Relaxed structures from a DFT study of Al(CH3)F2 adsorbed on Mo(111)

They can include metastable forms and reference structures, such as a clean host or a free molecule. Learned potentials proposed many of the starting structures, and made any amorphous part.

A slab (AlCF2H3Mo84), relaxed in rev-vdW-DF2 with the first 42 atoms held:
91
Lattice="11.7814 0 0 -5.8907 10.203 0 0 0 27.5" pbc="T T F"
Mo 9.257 0.486 6
Mo 1.683 1.943 6
Mo 5.891 3.401 6
Mo -1.683 4.859 6
Mo 2.525 6.316 6
Mo 6.732 7.774 6
Mo -0.841 9.231 6
Mo 6.732 0.972 6.909
Mo -0.841 2.429 6.909
Mo 3.366 3.887 6.909
Mo 7.574 5.344 6.909
Mo 0 6.802 6.909
Mo 4.208 8.26 6.909
Mo -3.366 9.717 6.909
Mo 0 0 7.818
Mo 4.208 1.458 7.818
Mo 8.415 2.915 7.818
Mo 0.842 4.373 7.818
Mo 5.049 5.83 7.818
Mo -2.525 7.288 7.818
Mo 1.683 8.745 7.818
Mo 9.257 0.486 8.727
Mo 1.683 1.943 8.727
Mo 5.891 3.401 8.727
Mo -1.683 4.859 8.727
Mo 2.525 6.316 8.727
Mo 6.732 7.774 8.727
Mo -0.841 9.231 8.727
Mo 6.732 0.972 9.636
Mo -0.841 2.429 9.636
Mo 3.366 3.887 9.636
Mo 7.574 5.344 9.636
Mo 0 6.802 9.636
Mo 4.208 8.26 9.636
Mo -3.366 9.717 9.636
Mo 0 0 10.545
Mo 4.208 1.458 10.545
Mo 8.415 2.915 10.545
Mo 0.842 4.373 10.545
Mo 5.049 5.83 10.545
Mo -2.525 7.288 10.545
Mo 1.683 8.745 10.545
Mo 9.257 0.485 11.466
Mo 1.683 1.942 11.467
Mo 5.889 3.404 11.466
Mo -1.683 4.857 11.464
Mo 2.526 6.316 11.466
Mo 6.73 7.776 11.466
Mo -0.839 9.233 11.466
Mo 6.73 0.965 12.396
Mo -0.844 2.424 12.407
Mo 3.366 3.883 12.396
Mo 7.574 5.343 12.402
Mo -0.004 6.796 12.403
Mo 4.205 8.256 12.404
Mo -3.37 9.711 12.396
Mo 11.777 0.005 13.288
Mo 4.201 1.454 13.29
Mo 8.404 2.91 13.269
Mo 0.843 4.373 13.271
Mo 5.053 5.827 13.289
Mo -2.531 7.289 13.254
Mo 1.672 8.739 13.288
Mo 9.231 0.49 14.288
Mo 1.677 1.974 14.29
Mo 5.907 3.381 14.288
Mo -1.687 4.851 14.252
Mo 2.525 6.294 14.285
Mo 6.747 7.785 14.285
Mo -0.879 9.211 14.28
Mo 6.72 0.958 15.02
Mo -0.852 2.425 15.02
Mo 3.366 3.884 15.022
Mo 7.566 5.35 15.024
Mo -0.007 6.805 15.02
Mo 4.204 8.256 15.015
Mo -3.375 9.717 15.022
Mo 11.764 0.012 15.733
Mo 4.194 1.451 15.737
Mo 5.055 5.827 15.735
Mo 1.667 8.729 15.735
Mo 8.366 2.866 15.809
Mo 0.887 4.362 15.809
Mo -2.55 7.304 15.853
Al -1.741 4.978 16.938
F 9.034 3.731 17.739
F -0.177 4.63 17.738
C -2.341 6.701 18.057
H -3.4 7.006 18.181
H -1.678 7.576 18.203
H -2.136 6.037 18.918

A slab (AlCF2H3Mo84), relaxed in rev-vdW-DF2 with the first 42 atoms held:
91
Lattice="11.7814 0 0 -5.8907 10.203 0 0 0 27.5" pbc="T T F"
Mo 9.257 0.486 6
Mo 1.683 1.943 6
Mo 5.891 3.401 6
Mo -1.683 4.859 6
Mo 2.525 6.316 6
Mo 6.732 7.774 6
Mo -0.841 9.231 6
Mo 6.732 0.972 6.909
Mo -0.841 2.429 6.909
Mo 3.366 3.887 6.909
Mo 7.574 5.344 6.909
Mo 0 6.802 6.909
Mo 4.208 8.26 6.909
Mo -3.366 9.717 6.909
Mo 0 0 7.818
Mo 4.208 1.458 7.818
Mo 8.415 2.915 7.818
Mo 0.842 4.373 7.818
Mo 5.049 5.83 7.818
Mo -2.525 7.288 7.818
Mo 1.683 8.745 7.818
Mo 9.257 0.486 8.727
Mo 1.683 1.943 8.727
Mo 5.891 3.401 8.727
Mo -1.683 4.859 8.727
Mo 2.525 6.316 8.727
Mo 6.732 7.774 8.727
Mo -0.841 9.231 8.727
Mo 6.732 0.972 9.636
Mo -0.841 2.429 9.636
Mo 3.366 3.887 9.636
Mo 7.574 5.344 9.636
Mo 0 6.802 9.636
Mo 4.208 8.26 9.636
Mo -3.366 9.717 9.636
Mo 0 0 10.545
Mo 4.208 1.458 10.545
Mo 8.415 2.915 10.545
Mo 0.842 4.373 10.545
Mo 5.049 5.83 10.545
Mo -2.525 7.288 10.545
Mo 1.683 8.745 10.545
Mo 9.255 0.489 11.466
Mo 1.683 1.942 11.464
Mo 5.892 3.401 11.466
Mo -1.685 4.861 11.467
Mo 2.527 6.318 11.466
Mo 6.733 7.773 11.466
Mo -0.842 9.229 11.467
Mo 6.732 0.968 12.396
Mo -0.842 2.427 12.402
Mo 3.362 3.881 12.403
Mo 7.571 5.34 12.404
Mo -0.004 6.796 12.397
Mo 4.205 8.253 12.396
Mo -3.369 9.711 12.407
Mo 4.208 1.458 13.271
Mo 8.419 2.912 13.289
Mo 0.835 4.373 13.254
Mo 5.038 5.824 13.288
Mo -2.529 7.293 13.287
Mo 1.677 8.742 13.29
Mo 5.879 10.198 13.268
Mo 9.273 0.466 14.288
Mo 1.679 1.935 14.252
Mo 5.891 3.379 14.286
Mo -1.669 4.87 14.285
Mo 2.487 6.296 14.281
Mo 6.706 7.777 14.288
Mo -0.848 9.262 14.291
Mo 6.731 0.969 15.022
Mo -0.85 2.434 15.023
Mo 3.359 3.89 15.02
Mo 7.57 5.341 15.015
Mo -0.009 6.802 15.022
Mo 4.195 8.246 15.02
Mo -3.377 9.713 15.02
Mo 8.42 2.911 15.735
Mo 5.032 5.813 15.735
Mo -2.542 7.3 15.733
Mo 1.669 8.739 15.737
Mo 4.253 1.446 15.809
Mo 5.841 10.154 15.809
Mo 0.816 4.389 15.852
Al 1.623 2.062 16.939
F 0.62 0.811 17.739
F 3.187 1.717 17.738
C 1.012 3.781 18.057
H -0.045 4.099 18.162
H 1.684 4.646 18.22
H 1.189 3.11 18.918

A slab (AlCF2H3Mo84), relaxed in rev-vdW-DF2 with the first 42 atoms held:
91
Lattice="11.7814 0 0 -5.8907 10.203 0 0 0 27.5" pbc="T T F"
Mo 9.257 0.486 6
Mo 1.683 1.943 6
Mo 5.891 3.401 6
Mo -1.683 4.859 6
Mo 2.525 6.316 6
Mo 6.732 7.774 6
Mo -0.841 9.231 6
Mo 6.732 0.972 6.909
Mo -0.841 2.429 6.909
Mo 3.366 3.887 6.909
Mo 7.574 5.344 6.909
Mo 0 6.802 6.909
Mo 4.208 8.26 6.909
Mo -3.366 9.717 6.909
Mo 0 0 7.818
Mo 4.208 1.458 7.818
Mo 8.415 2.915 7.818
Mo 0.842 4.373 7.818
Mo 5.049 5.83 7.818
Mo -2.525 7.288 7.818
Mo 1.683 8.745 7.818
Mo 9.257 0.486 8.727
Mo 1.683 1.943 8.727
Mo 5.891 3.401 8.727
Mo -1.683 4.859 8.727
Mo 2.525 6.316 8.727
Mo 6.732 7.774 8.727
Mo -0.841 9.231 8.727
Mo 6.732 0.972 9.636
Mo -0.841 2.429 9.636
Mo 3.366 3.887 9.636
Mo 7.574 5.344 9.636
Mo 0 6.802 9.636
Mo 4.208 8.26 9.636
Mo -3.366 9.717 9.636
Mo 0 0 10.545
Mo 4.208 1.458 10.545
Mo 8.415 2.915 10.545
Mo 0.842 4.373 10.545
Mo 5.049 5.83 10.545
Mo -2.525 7.288 10.545
Mo 1.683 8.745 10.545
Mo 9.252 0.48 11.462
Mo 1.689 1.942 11.46
Mo 5.886 3.402 11.468
Mo -1.685 4.865 11.462
Mo 2.528 6.32 11.47
Mo 6.733 7.769 11.469
Mo -0.842 9.233 11.475
Mo -0.843 2.425 12.308
Mo 6.731 0.973 12.405
Mo 3.36 3.887 12.405
Mo 7.57 5.332 12.402
Mo 0.002 6.793 12.405
Mo 4.212 8.256 12.406
Mo -3.373 9.71 12.406
Mo 11.777 0.002 13.264
Mo 4.206 1.456 13.301
Mo 8.416 2.912 13.26
Mo 0.835 4.366 13.267
Mo 5.046 5.829 13.302
Mo -2.533 7.286 13.299
Mo 1.674 8.744 13.299
Mo 9.244 0.476 14.243
Mo 1.685 1.94 14.247
Mo -1.696 4.859 14.242
Mo 5.904 3.393 14.29
Mo 2.502 6.295 14.294
Mo 6.715 7.791 14.296
Mo -0.851 9.226 14.302
Mo -0.85 2.422 14.892
Mo 6.755 0.995 15.042
Mo 3.331 3.886 15.033
Mo 7.581 5.308 15.033
Mo -0.002 6.757 15.034
Mo 4.214 8.284 15.031
Mo -3.412 9.725 15.037
Mo 4.205 1.453 15.74
Mo 5.041 5.827 15.738
Mo -2.543 7.284 15.737
Mo 1.668 8.734 15.737
Mo 11.767 0.013 15.831
Mo 0.814 4.352 15.829
Mo 8.427 2.91 15.857
Al -1.005 2.447 17.442
F -0.391 0.866 17.936
F 0.137 3.693 17.945
H 8.102 2.048 18.082
C 8.936 2.762 18.272
H 8.538 3.793 18.302
H 9.232 2.53 19.314
